Relaxed structures: Fm-3m KBr(100) on Fm-3m K2Se(111)

6 cells of KBr(100) on 5 of K2Se(111), with [01-1] along [1-21]; the film is strained by +1.0% and −2.8% in the plane and +0.4% along its normal. The learned potential PET-MAD placed the film on the substrate, for up to three pairs of terminations. DFT then relaxed up to 6 Å on each side of the interface, with the rest of the substrate held and the rest of the film rigid, and the same atoms of each slab alone.

The interface (36 Br, 86 K and 25 Se atoms), relaxed in r2SCAN+rVV10:
147
Lattice="0 9.3523 0 -13.4989 -4.6761 0 0 0 53.76" pbc="T T F"
K -10.801 -3.112 7.395
K -8.101 1.564 7.395
K -2.702 1.564 7.395
K -5.401 6.24 7.395
K -0.002 6.24 7.395
Se -8.099 -1.555 8.471
Se -10.799 3.121 8.471
Se -5.399 3.121 8.471
Se 0 3.121 8.471
Se -2.699 7.797 8.471
K -13.493 -4.668 9.602
K -10.794 0.008 9.602
K -5.394 0.008 9.602
K -8.094 4.685 9.602
K -2.694 4.685 9.602
K -8.099 -1.559 11.79
K -10.799 3.117 11.79
K -5.4 3.117 11.79
K 0 3.117 11.79
K -2.7 7.794 11.79
Se -10.799 0 12.892
Se -5.4 0 12.892
Se 0 0 12.892
Se -8.099 4.676 12.892
Se -2.7 4.676 12.892
K -10.799 -3.117 13.994
K -8.099 1.559 13.994
K -2.7 1.559 13.994
K -5.4 6.235 13.994
K 0 6.235 13.994
K -10.799 0 16.199
K -5.4 0 16.199
K 0 0 16.199
K -8.099 4.676 16.199
K -2.7 4.676 16.199
Se -10.799 -3.117 17.301
Se -8.099 1.559 17.301
Se -2.7 1.559 17.301
Se -5.4 6.235 17.301
Se 0 6.235 17.301
K -8.099 -1.559 18.403
K -10.799 3.117 18.403
K -5.4 3.117 18.403
K 0 3.117 18.403
K -2.7 7.794 18.403
K -10.799 -3.117 20.607
K -8.099 1.559 20.607
K -2.7 1.559 20.607
K -5.4 6.235 20.607
K 0 6.235 20.607
Se -8.099 -1.559 21.709
Se -10.799 3.117 21.709
Se -5.4 3.117 21.709
Se 0 3.117 21.709
Se -2.7 7.794 21.709
K -10.784 -0.006 22.811
K -5.396 -0.004 22.82
K -8.109 4.674 22.797
K -2.696 4.675 22.777
K -0.012 9.345 22.813
K -13.485 -1.565 24.985
K -8.073 -1.601 25.02
K -10.816 3.095 25.001
K -5.403 3.138 24.979
K -2.713 7.748 25.018
Se -10.752 -0.025 26.136
Se -2.679 4.647 26.064
Se -8.135 4.651 26.106
Se -0.04 9.325 26.142
Se -5.386 -0.026 26.153
K -10.861 -3.103 27.027
K -8.046 1.584 26.983
K -2.725 1.593 26.97
K -13.461 1.568 27.077
K -5.394 6.255 27.178
K -9.815 -0.346 29.783
K -5.242 -0.302 29.752
K -0.677 9.024 29.751
K -9.632 4.297 29.907
Br -7.425 6.679 29.913
Br -3.018 6.676 29.867
Br -11.949 -2.704 30.035
Br -12.026 1.989 29.993
K -0.803 4.274 30.01
Br -7.499 1.948 30.097
Br -2.971 1.946 30.114
K -5.217 4.237 30.096
Br -9.748 -0.366 33.188
Br -5.231 -0.359 33.194
K -11.977 1.982 33.228
Br -9.706 4.313 33.211
Br -0.744 4.314 33.243
K -7.479 6.678 33.193
K -2.98 6.683 33.176
Br -0.717 8.988 33.188
K -11.973 -2.711 33.251
K -7.488 1.947 33.287
K -2.973 1.943 33.299
Br -5.224 4.31 33.275
Br -11.977 -2.704 36.507
K -9.727 -0.366 36.507
K -5.228 -0.366 36.507
Br -11.977 1.972 36.507
Br -7.477 1.972 36.507
Br -2.978 1.972 36.507
K -9.727 4.31 36.507
K -5.228 4.31 36.507
K -0.728 4.31 36.507
Br -7.477 6.648 36.507
Br -2.978 6.649 36.507
K -0.728 8.987 36.507
K -11.977 -2.704 39.792
Br -9.727 -0.366 39.792
Br -5.228 -0.366 39.792
K -11.977 1.972 39.792
K -7.477 1.972 39.792
K -2.978 1.972 39.792
Br -9.727 4.31 39.792
Br -5.228 4.31 39.792
Br -0.728 4.31 39.792
K -7.477 6.648 39.792
K -2.978 6.649 39.792
Br -0.728 8.987 39.792
Br -11.981 -2.705 43.071
K -9.716 -0.358 43.081
K -5.216 -0.358 43.081
Br -11.981 1.971 43.071
Br -7.482 1.971 43.071
Br -2.982 1.971 43.071
K -9.716 4.319 43.081
K -5.216 4.319 43.081
K -0.717 4.319 43.081
Br -7.482 6.648 43.071
Br -2.982 6.648 43.071
K -0.717 8.995 43.081
K -11.975 -2.704 46.345
K -11.975 1.972 46.345
K -7.475 1.972 46.345
K -2.975 1.972 46.345
K -7.475 6.648 46.345
K -2.975 6.648 46.345
Br -9.726 -0.368 46.36
Br -5.226 -0.368 46.36
Br -9.726 4.309 46.36
Br -5.226 4.309 46.36
Br -0.727 4.309 46.36
Br -0.727 8.985 46.36

The strained slab of Fm-3m KBr(100) alone (36 Br and 36 K atoms), relaxed in r2SCAN+rVV10:
72
Lattice="0 9.3523 0 -13.4989 -4.6761 0 0 0 30.24" pbc="T T F"
Br -11.981 -2.719 6.921
K -9.725 -0.385 6.944
K -5.228 -0.381 6.945
Br -11.98 1.953 6.919
Br -7.48 1.964 6.915
Br -2.98 1.958 6.919
K -9.737 4.294 6.945
K -5.229 4.3 6.931
K -0.73 4.292 6.948
Br -7.481 6.638 6.908
Br -2.977 6.633 6.908
K -0.73 8.969 6.939
K -11.973 -2.718 10.2
Br -9.729 -0.38 10.21
Br -5.222 -0.377 10.202
K -11.976 1.958 10.197
K -7.474 1.961 10.193
K -2.975 1.963 10.195
Br -9.725 4.296 10.205
Br -5.226 4.305 10.201
Br -0.73 4.298 10.214
K -7.473 6.638 10.194
K -2.976 6.643 10.191
Br -0.728 8.975 10.206
Br -11.974 -2.713 13.479
K -9.724 -0.375 13.479
K -5.225 -0.375 13.479
Br -11.974 1.963 13.479
Br -7.474 1.963 13.479
Br -2.975 1.963 13.479
K -9.724 4.301 13.479
K -5.225 4.301 13.479
K -0.725 4.301 13.479
Br -7.474 6.639 13.479
Br -2.975 6.639 13.479
K -0.725 8.977 13.479
K -11.974 -2.713 16.764
Br -9.724 -0.375 16.764
Br -5.225 -0.375 16.764
K -11.974 1.963 16.764
K -7.474 1.963 16.764
K -2.975 1.963 16.764
Br -9.724 4.301 16.764
Br -5.225 4.301 16.764
Br -0.725 4.301 16.764
K -7.474 6.639 16.764
K -2.975 6.639 16.764
Br -0.725 8.977 16.764
Br -11.979 -2.714 20.044
Br -11.979 1.962 20.044
Br -7.479 1.962 20.044
Br -2.979 1.962 20.044
Br -7.479 6.638 20.044
Br -2.979 6.638 20.044
K -9.713 -0.367 20.053
K -5.213 -0.367 20.053
K -9.713 4.309 20.053
K -5.213 4.309 20.053
K -0.714 4.309 20.053
K -0.714 8.985 20.053
K -11.972 -2.714 23.317
Br -9.723 -0.377 23.333
Br -5.223 -0.377 23.333
K -11.972 1.963 23.317
K -7.472 1.963 23.317
K -2.973 1.963 23.317
Br -9.723 4.299 23.333
Br -5.223 4.299 23.333
Br -0.724 4.299 23.333
K -7.472 6.639 23.317
K -2.973 6.639 23.317
Br -0.724 8.975 23.333
